Relaxed structures from a DFT study of ZrBr4 adsorbed on Si-terminated ZrSi2(021) (axes c < a < b)

They can include metastable forms and reference structures, such as a clean host or a free molecule. Learned potentials proposed many of the starting structures, and made any amorphous part.

A slab (Br4Si36Zr19), relaxed in rev-vdW-DF2 with the first 30 atoms held:
59
Lattice="9.9472 0 0 -3.7619 9.2084 0 0 0 25" pbc="T T F"
Si 2.498 0.55 6
Si 4.559 3.619 6
Si 6.621 6.689 6
Si 7.399 1.712 6.352
Si -0.487 4.781 6.352
Si 1.575 7.851 6.352
Zr 9.669 0.187 7.045
Zr 1.783 3.256 7.045
Zr 3.845 6.326 7.045
Zr 4.782 1.242 7.301
Zr 6.844 4.311 7.301
Zr -1.041 7.381 7.301
Si -0.833 2.787 7.994
Si 1.229 5.856 7.994
Si 3.291 8.926 7.994
Si 2.007 0.879 8.345
Si 4.068 3.949 8.345
Si 6.13 7.018 8.345
Si 5.917 2.707 9.291
Si -1.969 5.777 9.291
Si 0.093 8.846 9.291
Si 8.756 0.8 9.642
Si 0.871 3.869 9.642
Si 2.932 6.939 9.642
Zr 3.141 2.345 10.335
Zr 5.202 5.414 10.335
Zr -2.683 8.484 10.335
Zr 6.14 0.33 10.591
Zr 8.202 3.4 10.591
Zr 0.316 6.469 10.591
Si 0.503 1.889 11.298
Si 2.591 4.965 11.272
Si 4.63 8.002 11.272
Si -0.416 9.188 11.642
Si 5.421 3.08 11.674
Si 7.446 6.095 11.674
Si 7.25 1.852 12.618
Si -0.672 4.866 12.618
Si 1.405 7.965 12.582
Si 2.214 2.979 12.923
Si -3.621 9.101 12.924
Si 4.352 5.986 13.082
Zr 4.541 1.403 13.608
Zr -1.282 7.544 13.608
Zr 6.622 4.461 13.79
Zr 1.68 5.57 13.846
Zr 3.726 8.616 13.847
Zr -0.367 2.474 13.999
Si 1.905 0.948 14.293
Si 3.79 3.975 14.534
Si 6.001 7.266 14.536
Si 1.192 8.108 14.921
Si 6.929 1.872 14.956
Si -0.813 5.155 14.956
Br 5.822 4.997 16.57
Br 0.283 2.038 16.771
Zr 8.039 3.509 16.949
Br 6.739 1.845 18.35
Br -0.858 5.343 18.348

A slab (Br4Si36Zr19), relaxed in rev-vdW-DF2 with the first 30 atoms held:
59
Lattice="9.9472 0 0 -3.7619 9.2084 0 0 0 25" pbc="T T F"
Si 2.498 0.55 6
Si 4.559 3.619 6
Si 6.621 6.689 6
Si 7.399 1.712 6.352
Si -0.487 4.781 6.352
Si 1.575 7.851 6.352
Zr 9.669 0.187 7.045
Zr 1.783 3.256 7.045
Zr 3.845 6.326 7.045
Zr 4.782 1.242 7.301
Zr 6.844 4.311 7.301
Zr -1.041 7.381 7.301
Si -0.833 2.787 7.994
Si 1.229 5.856 7.994
Si 3.291 8.926 7.994
Si 2.007 0.879 8.345
Si 4.068 3.949 8.345
Si 6.13 7.018 8.345
Si 5.917 2.707 9.291
Si -1.969 5.777 9.291
Si 0.093 8.846 9.291
Si 8.756 0.8 9.642
Si 0.871 3.869 9.642
Si 2.932 6.939 9.642
Zr 3.141 2.345 10.335
Zr 5.202 5.414 10.335
Zr -2.683 8.484 10.335
Zr 6.14 0.33 10.591
Zr 8.202 3.4 10.591
Zr 0.316 6.469 10.591
Si 0.511 1.883 11.305
Si 2.573 4.954 11.305
Si 4.634 8.023 11.278
Si -2.46 6.107 11.647
Si 5.406 3.035 11.66
Si -0.403 9.195 11.66
Si 7.261 1.821 12.574
Si -0.619 4.87 12.587
Si 1.422 7.937 12.574
Si 2.264 2.934 13.045
Si 4.316 5.998 13.033
Si -3.558 9.083 13.033
Zr 6.65 4.44 13.615
Zr -1.234 7.512 13.615
Zr 4.587 1.374 13.686
Zr 3.732 8.629 13.862
Zr -0.373 2.499 14
Zr 1.669 5.54 14
Si 1.912 0.905 14.485
Si 4.009 4.026 14.485
Si 5.957 7.134 14.536
Si 7.021 1.947 14.895
Si -0.923 5.074 14.903
Si 1.214 8.112 14.895
Zr 2.38 2.856 16.462
Br 4.564 1.39 16.674
Br -0.204 2.288 16.822
Br 1.931 5.463 16.822
Br 2.524 2.757 19.006

A slab (Br4Si36Zr19), relaxed in rev-vdW-DF2 with the first 30 atoms held:
59
Lattice="9.9472 0 0 -3.7619 9.2084 0 0 0 25" pbc="T T F"
Si 2.498 0.55 6
Si 4.559 3.619 6
Si 6.621 6.689 6
Si 7.399 1.712 6.352
Si -0.487 4.781 6.352
Si 1.575 7.851 6.352
Zr 9.669 0.187 7.045
Zr 1.783 3.256 7.045
Zr 3.845 6.326 7.045
Zr 4.782 1.242 7.301
Zr 6.844 4.311 7.301
Zr -1.041 7.381 7.301
Si -0.833 2.787 7.994
Si 1.229 5.856 7.994
Si 3.291 8.926 7.994
Si 2.007 0.879 8.345
Si 4.068 3.949 8.345
Si 6.13 7.018 8.345
Si 5.917 2.707 9.291
Si -1.969 5.777 9.291
Si 0.093 8.846 9.291
Si 8.756 0.8 9.642
Si 0.871 3.869 9.642
Si 2.932 6.939 9.642
Zr 3.141 2.345 10.335
Zr 5.202 5.414 10.335
Zr -2.683 8.484 10.335
Zr 6.14 0.33 10.591
Zr 8.202 3.4 10.591
Zr 0.316 6.469 10.591
Si 0.526 1.899 11.262
Si 2.565 4.934 11.261
Si 4.624 8.03 11.259
Si -2.453 6.102 11.641
Si 3.357 0.014 11.684
Si 5.38 3.026 11.684
Si 7.231 1.8 12.592
Si -0.639 4.884 12.586
Si 1.43 7.972 12.593
Si 4.277 5.982 12.948
Si -3.558 9.126 12.948
Si 2.309 2.903 13.069
Zr 6.635 4.437 13.619
Zr -1.236 7.528 13.619
Zr 4.575 1.381 13.797
Zr -0.355 2.487 13.828
Zr 1.687 5.527 13.828
Zr 3.756 8.613 13.876
Si 6.064 7.063 14.248
Si 1.785 0.929 14.548
Si 3.938 4.135 14.548
Si 7.121 2.027 14.932
Si -0.848 5.024 14.932
Si 1.178 7.989 14.932
Br 4.971 7.796 16.31
Br 4.009 1.762 16.824
Zr 6.136 0.333 16.875
Br 7.709 1.727 18.289
Br 1.688 7.561 18.297

A slab (Br4Si36Zr19), relaxed in rev-vdW-DF2 with the first 30 atoms held:
59
Lattice="9.9472 0 0 -3.7619 9.2084 0 0 0 25" pbc="T T F"
Si 2.498 0.55 6
Si 4.559 3.619 6
Si 6.621 6.689 6
Si 7.399 1.712 6.352
Si -0.487 4.781 6.352
Si 1.575 7.851 6.352
Zr 9.669 0.187 7.045
Zr 1.783 3.256 7.045
Zr 3.845 6.326 7.045
Zr 4.782 1.242 7.301
Zr 6.844 4.311 7.301
Zr -1.041 7.381 7.301
Si -0.833 2.787 7.994
Si 1.229 5.856 7.994
Si 3.291 8.926 7.994
Si 2.007 0.879 8.345
Si 4.068 3.949 8.345
Si 6.13 7.018 8.345
Si 5.917 2.707 9.291
Si -1.969 5.777 9.291
Si 0.093 8.846 9.291
Si 8.756 0.8 9.642
Si 0.871 3.869 9.642
Si 2.932 6.939 9.642
Zr 3.141 2.345 10.335
Zr 5.202 5.414 10.335
Zr -2.683 8.484 10.335
Zr 6.14 0.33 10.591
Zr 8.202 3.4 10.591
Zr 0.316 6.469 10.591
Si 0.504 1.894 11.253
Si 2.566 4.957 11.257
Si 4.62 8.015 11.29
Si 5.425 3.039 11.649
Si -2.452 6.108 11.655
Si -0.381 9.158 11.666
Si 7.261 1.799 12.572
Si -0.633 4.871 12.572
Si 1.465 7.945 12.578
Si -3.603 9.09 12.945
Si 2.304 2.998 12.992
Si 4.295 5.936 12.997
Zr 4.629 1.38 13.646
Zr 6.656 4.42 13.614
Zr -1.216 7.482 13.711
Zr -0.38 2.47 13.831
Zr 1.677 5.549 13.859
Zr 3.766 8.636 13.97
Si 1.981 0.926 14.247
Si 6.036 7.056 14.296
Si 3.895 4.042 14.585
Si 7.031 2.004 14.9
Si -0.834 4.983 14.914
Si 1.246 8.07 14.913
Br 0.757 1.527 16.305
Zr 6.311 7.79 16.728
Br 3.957 8.77 17.077
Br -1.107 7.871 17.204
Br 5.86 5.561 17.761

A slab (Br4Si36Zr19), relaxed in rev-vdW-DF2 with the first 30 atoms held:
59
Lattice="9.9472 0 0 -3.7619 9.2084 0 0 0 25" pbc="T T F"
Si 2.498 0.55 6
Si 4.559 3.619 6
Si 6.621 6.689 6
Si 7.399 1.712 6.352
Si -0.487 4.781 6.352
Si 1.575 7.851 6.352
Zr 9.669 0.187 7.045
Zr 1.783 3.256 7.045
Zr 3.845 6.326 7.045
Zr 4.782 1.242 7.301
Zr 6.844 4.311 7.301
Zr -1.041 7.381 7.301
Si -0.833 2.787 7.994
Si 1.229 5.856 7.994
Si 3.291 8.926 7.994
Si 2.007 0.879 8.345
Si 4.068 3.949 8.345
Si 6.13 7.018 8.345
Si 5.917 2.707 9.291
Si -1.969 5.777 9.291
Si 0.093 8.846 9.291
Si 8.756 0.8 9.642
Si 0.871 3.869 9.642
Si 2.932 6.939 9.642
Zr 3.141 2.345 10.335
Zr 5.202 5.414 10.335
Zr -2.683 8.484 10.335
Zr 6.14 0.33 10.591
Zr 8.202 3.4 10.591
Zr 0.316 6.469 10.591
Si 0.506 1.887 11.299
Si 2.568 4.949 11.305
Si 4.637 8.029 11.306
Si 5.426 3.029 11.633
Si -2.452 6.11 11.633
Si -0.395 9.174 11.643
Si 7.246 1.785 12.597
Si -0.612 4.895 12.597
Si 1.447 7.936 12.599
Si 4.273 6.034 12.923
Si 2.252 2.936 13.063
Si -3.564 9.085 13.064
Zr 4.575 1.375 13.607
Zr 6.624 4.459 13.573
Zr -1.242 7.523 13.608
Zr -0.415 2.506 13.896
Zr 1.69 5.564 14.078
Zr 3.736 8.609 14.075
Si 4.044 4.078 14.418
Si 6 6.993 14.415
Si 1.816 1.011 14.583
Si 6.982 2.014 14.922
Si -0.924 5.051 14.922
Si 1.112 8.162 14.905
Zr 4.564 5.848 16.515
Br 1.895 5.477 16.892
Br 3.875 8.452 16.89
Br 6.851 6.536 17.515
Br 4.858 3.519 17.575
